Relaxed surfaces of TiLi2Se3 (C2/m)

Miller indices refer to the conventional cell with roughly a = 6.4 Å, b = 11.1 Å, c = 6.7 Å, beta = 109.3°. A slab's termination, or an adsorbate's site, needn't be the most stable one. Unless it was free, the lattice is the bulk crystal's, which may come from another functional.

A (131) slab (16 Li, 24 Se and 8 Ti atoms), relaxed in r2SCAN+rVV10 with the first 24 atoms held:
48
Lattice="8.4512 0 0 -3.5269 10.0517 0 0 0 22.8671" pbc="T T F"
Se 5.299 4.574 10.008
Se -1.43 8.102 10.011
Li 1.138 0.495 10.105
Se 3.786 1.268 10.146
Ti 6.175 2.167 10.094
Li 2.752 3.835 10.075
Li -0.625 5.521 10.105
Li 4.449 7.206 10.135
Ti 1.026 8.875 10.115
Se 3.415 9.773 10.063
Se 0.18 2.939 10.199
Se 1.902 6.467 10.201
Se 6.212 2.269 12.668
Se 2.606 3.94 12.721
Li -1.584 8.054 12.732
Se 0.963 8.792 12.666
Li 3.64 1.373 12.793
Ti 0.217 3.041 12.773
Li 5.254 4.713 12.763
Se -0.55 5.487 12.804
Ti 1.839 6.385 12.752
Li 3.49 9.739 12.763
Se 1.093 0.634 12.859
Se 4.295 7.157 12.857
Se 1.217 0.27 7.147
Se -0.874 5.635 7.074
Se 2.972 3.893 7.2
Se 4.586 7.1 7.33
Li 3.661 1.316 7.502
Se 6.261 2.316 7.532
Li 0.439 2.945 7.45
Li 1.858 6.23 7.474
Se 0.95 8.725 7.535
Li 3.634 9.643 7.463
Ti 5.239 4.668 7.626
Ti -1.536 8.083 7.616
Ti 1.153 0.54 15.241
Se 0.131 2.892 15.336
Se 1.915 6.535 15.332
Ti 4.401 7.177 15.251
Li 5.953 2.263 15.417
Li 2.731 3.892 15.365
Li -0.769 5.617 15.404
Li 1.007 9.03 15.393
Se -1.721 8.159 15.537
Se 3.42 1.315 15.667
Se 5.175 4.938 15.721
Se 3.739 9.625 15.793

A (10-1) slab (16 Li, 24 Se and 8 Ti atoms), relaxed in r2SCAN+rVV10 with the first 24 atoms held:
48
Lattice="7.572 0 0 0 11.2 0 0 0 22.8884" pbc="T T F"
Se 7.55 1.964 10.012
Se 7.55 9.236 10.012
Li 1.83 0 10.113
Li 5.616 0 10.113
Ti 1.83 3.718 10.113
Li 5.616 3.776 10.113
Se 3.59 5.6 10.07
Li 5.616 7.424 10.113
Ti 1.83 7.482 10.113
Se 3.681 1.964 10.214
Se 0.07 5.6 10.156
Se 3.681 9.236 10.214
Se 5.419 0 12.733
Se 1.808 3.636 12.675
Se 1.808 7.564 12.675
Se 1.899 0 12.818
Li 7.445 1.824 12.775
Ti 3.659 1.882 12.775
Li 3.659 5.6 12.775
Li 7.445 5.6 12.775
Ti 3.659 9.318 12.775
Li 7.445 9.376 12.775
Se 5.511 3.636 12.876
Se 5.511 7.564 12.876
Se 1.564 0 7.075
Se 5.778 3.576 7.16
Se 5.778 7.624 7.16
Se 5.802 0 7.353
Li 3.808 1.806 7.48
Se 1.835 3.586 7.546
Li 4.001 5.6 7.465
Li 7.52 5.6 7.514
Se 1.835 7.614 7.546
Li 3.808 9.394 7.48
Ti 7.471 1.919 7.624
Ti 7.471 9.281 7.624
Se 3.655 2.014 15.343
Ti 5.59 3.681 15.265
Ti 5.59 7.519 15.265
Se 3.655 9.186 15.343
Li 1.488 0 15.424
Li 5.541 0 15.375
Li 1.681 3.794 15.408
Li 1.681 7.406 15.408
Se 7.259 5.6 15.535
Se 7.283 2.024 15.728
Se 7.283 9.176 15.728
Se 3.925 5.6 15.813

A (021) slab (24 Li, 36 Se and 12 Ti atoms), relaxed in r2SCAN+rVV10:
72
Lattice="8.4512 0 0 1.6181 12.8203 0 0 0 27.2036" pbc="T T F"
Li 5.609 12.666 7.659
Se 6.336 0.559 7.806
Se 7.099 6.944 7.827
Se 2.956 2.002 8.244
Li 1.203 7.666 8.347
Se 3.765 8.423 8.263
Li 0.386 1.299 8.39
Se 8.477 9.89 8.845
Se 7.681 3.486 8.88
Ti 5.994 8.825 9.026
Ti 5.247 2.489 9.064
Li 2.052 4.035 9.568
Li 2.815 10.405 9.592
Se 4.623 4.829 9.692
Se 5.436 11.25 9.712
Ti 7.037 5.602 9.89
Ti 7.907 11.961 9.942
Se 1.025 6.267 10.513
Se 1.843 12.682 10.512
Li 3.593 7.208 10.629
Li 2.779 0.818 10.688
Se 5.338 1.43 11.171
Se 6.125 7.837 11.171
Li 7.873 2.323 11.486
Li 8.669 8.713 11.469
Se 1.92 3.105 12.014
Se 2.717 9.506 12.026
Li 4.467 3.853 12.18
Li 5.249 10.251 12.25
Se 7.021 4.679 12.427
Se 7.839 11.088 12.412
Ti 0.921 5.378 12.949
Ti 1.785 11.736 12.98
Se 3.406 6.14 13.226
Se 4.217 12.559 13.235
Li 5.254 0.432 13.602
Li 6.063 6.842 13.602
Se 7.908 1.124 13.968
Se 8.72 7.544 13.978
Ti 1.889 1.948 14.224
Ti 2.753 8.305 14.255
Se 4.286 2.596 14.792
Se 5.104 9.005 14.777
Li 6.876 3.433 14.953
Li 7.658 9.831 15.024
Se 0.957 4.178 15.178
Se 1.754 10.579 15.189
Li 3.456 4.971 15.735
Li 4.252 11.361 15.718
Se 6 5.847 16.033
Se 6.787 12.254 16.033
Li 7.728 0.046 16.515
Li 8.532 6.476 16.574
Se 1.831 1.002 16.692
Se 2.649 7.417 16.69
Ti 4.218 1.723 17.262
Ti 5.088 8.082 17.314
Se 6.689 2.434 17.491
Se 7.502 8.854 17.512
Li 0.859 3.279 17.611
Li 1.622 9.649 17.635
Ti 6.878 11.195 18.14
Ti 6.131 4.859 18.178
Se 4.444 10.198 18.324
Se 3.648 3.794 18.359
Li 3.288 12.385 18.814
Se 8.36 5.26 18.941
Li 2.47 6.017 18.857
Se 9.169 11.682 18.96
Se 4.171 0.304 19.397
Se 5.026 6.74 19.377
Li 6.516 1.018 19.545

A (11-1) slab (24 Li, 36 Se and 12 Ti atoms), relaxed in r2SCAN+rVV10:
72
Lattice="7.572 0 0 3.6595 12.4014 0 0 0 29.1268" pbc="T T F"
Li 7.611 4.688 7.708
Li 5.66 10.646 7.651
Se 5.824 3.022 7.955
Se 7.631 9.206 7.978
Se 1.859 3.13 8.293
Se 3.622 9.38 8.279
Li 3.939 1.734 9.117
Ti 7.452 1.838 9.248
Li 5.677 7.888 9.167
Ti 9.29 8.057 9.244
Se 3.535 6.161 9.501
Se 5.421 12.349 9.49
Se 7.659 6.143 9.754
Se 9.504 12.356 9.75
Li 5.56 4.401 10.217
Li 7.476 10.606 10.286
Ti 1.992 4.486 10.42
Ti 3.765 10.722 10.403
Se 7.538 2.917 11.359
Se 3.7 2.951 11.432
Se 9.367 9.101 11.365
Se 5.515 9.169 11.428
Li 1.86 1.112 12.146
Li 5.604 1.076 12.144
Li 3.684 7.293 12.098
Li 7.379 7.284 12.158
Se 1.819 5.509 12.845
Se 3.656 11.709 12.836
Se 5.508 5.59 13.084
Se 7.343 11.794 13.089
Ti 3.583 4.012 13.831
Ti 5.425 10.193 13.82
Li 7.457 3.988 13.887
Li 9.299 10.203 13.9
Se 5.418 2.279 14.525
Se 7.258 8.475 14.522
Se 1.891 2.298 14.604
Se 3.73 8.494 14.602
Li 7.421 0.571 15.227
Li 9.264 6.786 15.24
Ti 3.724 0.58 15.307
Ti 5.566 6.761 15.296
Se 3.641 5.183 16.043
Se 5.465 11.38 16.038
Se 7.33 5.264 16.282
Se 9.152 11.465 16.291
Li 1.769 3.489 16.969
Li 5.464 3.481 17.029
Li 3.545 9.697 16.983
Li 7.288 9.661 16.981
Se 3.633 1.604 17.699
Se 5.449 7.822 17.694
Se 7.353 1.673 17.762
Se 9.183 7.856 17.768
Ti 5.383 0.051 18.724
Ti 7.157 6.287 18.707
Li 1.672 0.167 18.841
Li 3.589 6.372 18.91
Se 1.49 4.63 19.373
Se 3.304 10.819 19.377
Se 5.614 4.612 19.626
Se 7.387 10.826 19.637
Ti 7.431 2.717 19.883
Ti 9.269 8.935 19.879
Li 3.472 2.885 19.96
Li 5.21 9.04 20.01
Se 5.527 1.394 20.848
Se 7.29 7.644 20.833
Se 1.518 1.567 21.149
Se 3.325 7.752 21.172
Li 9.11 6.086 21.419
Li 3.488 0.127 21.476

A (111) slab (12 Li, 18 Se and 6 Ti atoms), relaxed in r2SCAN+rVV10:
36
Lattice="6.465 0 0 -2.151 9.7399 0 0 0 24.289" pbc="T T F"
Se 3.564 6.779 7.056
Se 1.856 2.601 7.261
Li 4.424 9.159 7.457
Ti 2.408 4.906 7.934
Se 4.776 0.829 8.567
Li -0.399 3.24 8.601
Li 1.716 7.99 8.631
Se 0.391 5.761 8.715
Li 4.649 6.736 9.506
Ti 2.592 1.799 9.558
Se -0.617 9.278 9.58
Se 3.711 4.214 9.816
Ti 5.812 0.423 10.851
Se 0.619 2.66 10.903
Li 1.544 5.311 11.007
Se 2.835 7.786 11.078
Se 3.803 1.45 11.876
Li 4.865 3.867 12.145
Li 0.557 8.737 12.145
Se -0.539 6.285 12.413
Se -1.721 9.689 13.211
Li 1.72 2.424 13.282
Se 2.645 5.075 13.386
Ti 3.918 7.312 13.438
Se -0.446 3.52 14.473
Ti 0.672 5.936 14.731
Se 1.73 8.197 14.709
Li 5.081 0.999 14.783
Se 2.873 1.974 15.574
Li 3.664 4.495 15.688
Se -1.512 6.906 15.722
Li -0.603 9.485 15.658
Ti 0.857 2.829 16.355
Li 3.155 8.316 16.832
Se 1.408 5.134 17.028
Se 6.165 0.956 17.233

A (130) slab (32 Li, 48 Se and 16 Ti atoms), relaxed in r2SCAN+rVV10:
96
Lattice="11.1931 0 0 3.7617 12.6686 0 0 0 27.5104" pbc="T T F"
Li 8.428 4.69 7.565
Li 10.259 11.052 7.592
Li 13.958 10.936 7.849
Se 4.803 0.093 7.929
Se 2.615 6.322 7.95
Se 6.69 6.396 7.927
Se 4.539 12.591 8.024
Se 10.257 6.264 8.131
Se 12.143 12.635 8.097
Li 2.775 1.368 9.002
Li 4.64 7.658 9.005
Ti 10.343 1.192 9.237
Ti 6.44 1.253 9.228
Ti 8.366 7.537 9.197
Ti 12.204 7.474 9.177
Se 8.401 2.978 9.408
Se 10.285 9.326 9.373
Se 11.953 3.021 9.824
Se 4.836 3.085 9.844
Se 6.717 9.403 9.824
Se 13.845 9.377 9.83
Li 2.777 4.89 10.128
Li 6.559 4.998 10.144
Li 8.446 11.304 10.14
Li 4.758 11.228 10.31
Li 10.18 4.836 10.383
Li 12.006 11.12 10.425
Se 6.43 0.224 11.391
Se 10.311 0.237 11.419
Se 8.31 6.557 11.393
Se 12.221 6.562 11.395
Se 4.687 6.696 11.448
Se 2.797 0.367 11.457
Li 10.26 8.363 12.03
Li 8.384 2.052 12.062
Ti 6.525 8.419 12.14
Ti 0.985 1.998 12.157
Ti 4.602 2.038 12.178
Ti 2.905 8.283 12.17
Se 2.789 3.614 12.808
Se 4.67 9.944 12.823
Se 12.217 9.892 13.036
Se 6.413 3.58 13.069
Se 10.357 3.588 13.053
Se 8.305 9.914 13.079
Li 12.134 5.411 13.74
Li 4.668 5.48 13.735
Li 6.56 11.798 13.741
Li 8.376 5.307 13.77
Li 10.268 11.625 13.775
Li 13.995 11.695 13.77
Se 4.762 0.857 14.442
Se 6.631 7.192 14.431
Se 0.818 0.849 14.458
Se 2.719 7.213 14.475
Se 8.386 0.823 14.703
Se 10.266 7.162 14.687
Ti 6.572 2.399 15.332
Ti 12.032 8.822 15.341
Li 2.791 2.385 15.448
Ti 10.189 2.439 15.353
Ti 8.412 8.686 15.371
Li 4.677 8.743 15.48
Se 8.378 4.07 16.053
Se 4.745 4.213 16.12
Se 12.057 4.2 16.092
Se 10.25 10.409 16.063
Se 6.626 10.549 16.118
Se 13.909 10.544 16.116
Li 2.931 5.986 17.085
Li 4.756 12.269 17.127
Li 10.178 5.878 17.201
Li 6.491 5.801 17.37
Li 8.378 12.107 17.366
Li 12.16 12.216 17.382
Se 6.339 1.352 17.667
Se 10.414 1.416 17.686
Se 8.219 7.703 17.687
Se 12.285 7.728 17.68
Se 2.773 1.459 18.103
Se 4.652 7.779 18.137
Ti 4.735 3.184 18.282
Ti 12.025 3.245 18.273
Ti 6.57 9.568 18.313
Ti 13.925 9.632 18.333
Li 8.399 3.069 18.509
Li 10.297 9.447 18.506
Se 2.793 4.47 19.414
Se 4.679 10.841 19.38
Se 10.398 4.515 19.486
Se 6.372 4.344 19.581
Se 8.246 10.71 19.584
Se 12.321 10.784 19.561
Li 12.172 6.169 19.661
Li 4.677 6.053 19.918
Li 6.509 12.415 19.946

A (110) slab (16 Li, 24 Se and 8 Ti atoms), relaxed in r2SCAN+rVV10:
48
Lattice="6.6077 0 0 -2.1241 12.7544 0 0 0 25.4166" pbc="T T F"
Se -0.295 4.165 7.633
Li 4.389 8.193 7.691
Se -1.343 10.482 7.651
Li -0.124 12.675 8.389
Li 0.938 6.25 8.473
Se 3.358 2.335 8.806
Se 2.256 8.707 8.806
Ti 4.708 4.384 9.325
Ti 3.633 10.847 9.384
Se 6.437 0.484 9.582
Li 0.971 2.997 9.58
Se 5.381 6.894 9.603
Li -0.058 9.451 9.701
Se 2.4 5.327 10.328
Se 1.324 11.714 10.296
Ti 4.328 1.206 10.847
Ti 3.274 7.546 10.904
Se 5.67 3.537 11.336
Se 4.561 9.929 11.374
Li 0.087 6.058 11.737
Li -1.045 12.468 11.756
Se 2.423 1.885 12.349
Se 1.346 8.307 12.337
Li 3.44 4.33 12.694
Li 2.341 10.805 12.722
Se 5.482 0.495 13.068
Se 4.435 6.828 13.08
Li 0.219 2.667 13.66
Li -0.913 9.077 13.679
Se 1.22 5.206 14.042
Se 0.111 11.598 14.08
Ti 2.507 7.589 14.513
Ti 3.577 1.174 14.569
Se 4.458 3.421 15.121
Se 3.381 9.808 15.089
Li -0.769 5.684 15.715
Se 1.468 1.896 15.835
Se 0.4 8.241 15.813
Li -1.797 12.138 15.837
Ti 2.148 4.288 16.033
Ti 1.073 10.751 16.091
Se 4.547 0.045 16.611
Se 3.525 6.428 16.61
Li 4.843 8.885 16.944
Li 5.905 2.46 17.027
Li 1.392 6.942 17.725
Se 0.516 4.653 17.766
Se -0.531 10.97 17.784

A (11-2) slab (32 Li, 48 Se and 16 Ti atoms), relaxed in r2SCAN+rVV10:
96
Lattice="11.2624 0 0 -1.2553 12.8689 0 0 0 27.1629" pbc="T T F"
Se 9.394 0.679 7.559
Se 8.738 7.154 7.558
Li -0.945 12.364 7.599
Se 5.034 1.969 7.914
Se 4.381 8.439 7.933
Ti 7.123 0.999 8.489
Ti 6.474 7.465 8.501
Li 2.514 2.742 8.643
Li 1.875 9.135 8.627
Se -0.152 3.71 8.665
Se -0.781 10.131 8.685
Li 8.551 4.807 8.909
Li 7.85 11.149 9.034
Se 5.985 5.331 9.256
Se 5.351 11.765 9.296
Se 1.433 0.589 9.533
Li 3.627 6.42 9.454
Se 0.784 7.003 9.526
Li 3.014 12.858 9.477
Ti 9.731 7.928 9.711
Ti 10.393 1.648 9.796
Se 7.925 2.354 10.305
Se 7.3 8.773 10.338
Li 5.303 3.112 10.38
Li 4.656 9.529 10.396
Se 2.787 4.21 10.735
Se 2.147 10.646 10.729
Ti 0.29 4.883 10.892
Ti -0.39 11.254 10.993
Se 9.223 5.835 11.183
Se 8.602 12.279 11.21
Li 7.207 0.099 11.601
Li 6.551 6.506 11.579
Se 4.694 0.953 11.925
Se 4.061 7.389 11.936
Li 1.525 8.262 11.93
Li 2.164 1.876 11.963
Se 10.881 2.721 12.066
Se 10.261 9.118 12.063
Li 8.396 3.566 12.646
Li 7.802 10.015 12.662
Se 5.787 4.276 12.851
Se 5.166 10.712 12.858
Ti 2.761 11.597 13.027
Ti 3.387 5.197 13.056
Se 0.939 5.923 13.164
Se 0.323 12.384 13.164
Li 10.252 0.447 13.587
Li 9.638 6.882 13.576
Se 7.689 1.406 13.999
Se 7.049 7.814 13.999
Ti 5.241 2.132 14.107
Ti 4.611 8.602 14.136
Se 2.84 3.053 14.312
Se 2.205 9.486 14.305
Li 0.232 3.763 14.517
Li -0.43 10.183 14.501
Se 9.009 4.608 15.096
Se 8.374 11.081 15.1
Li 6.463 5.453 15.2
Se 3.934 6.377 15.238
Li 5.847 11.936 15.233
Se 3.311 12.809 15.226
Li 2.076 0.823 15.584
Li 1.42 7.23 15.562
Se 10.667 1.495 15.98
Se 10.032 7.919 15.953
Ti 7.762 8.944 16.17
Ti 8.337 2.446 16.271
Se 5.84 3.119 16.428
Se 5.225 9.553 16.434
Li 3.325 4.218 16.783
Li 2.716 10.67 16.767
Se 0.072 11.425 16.825
Se 0.702 4.976 16.858
Ti 9.497 5.681 17.366
Ti 8.903 12.27 17.451
Se 7.844 0.326 17.637
Se 7.194 6.74 17.63
Li 5.001 0.91 17.709
Li 4.358 7.34 17.686
Se 2.642 1.999 17.907
Se 2.021 8.433 17.867
Li -0.478 9.049 18.129
Li 0.076 2.522 18.254
Se 8.78 3.619 18.498
Li 6.114 4.587 18.52
Se 8.153 10.067 18.478
Li 5.497 11.063 18.536
Ti 1.504 6.33 18.674
Ti 0.898 12.733 18.662
Se 3.593 5.36 19.249
Se 2.99 11.759 19.229
Se 11.152 0.175 19.605
Se 10.496 6.651 19.604
Li 8.317 7.834 19.564
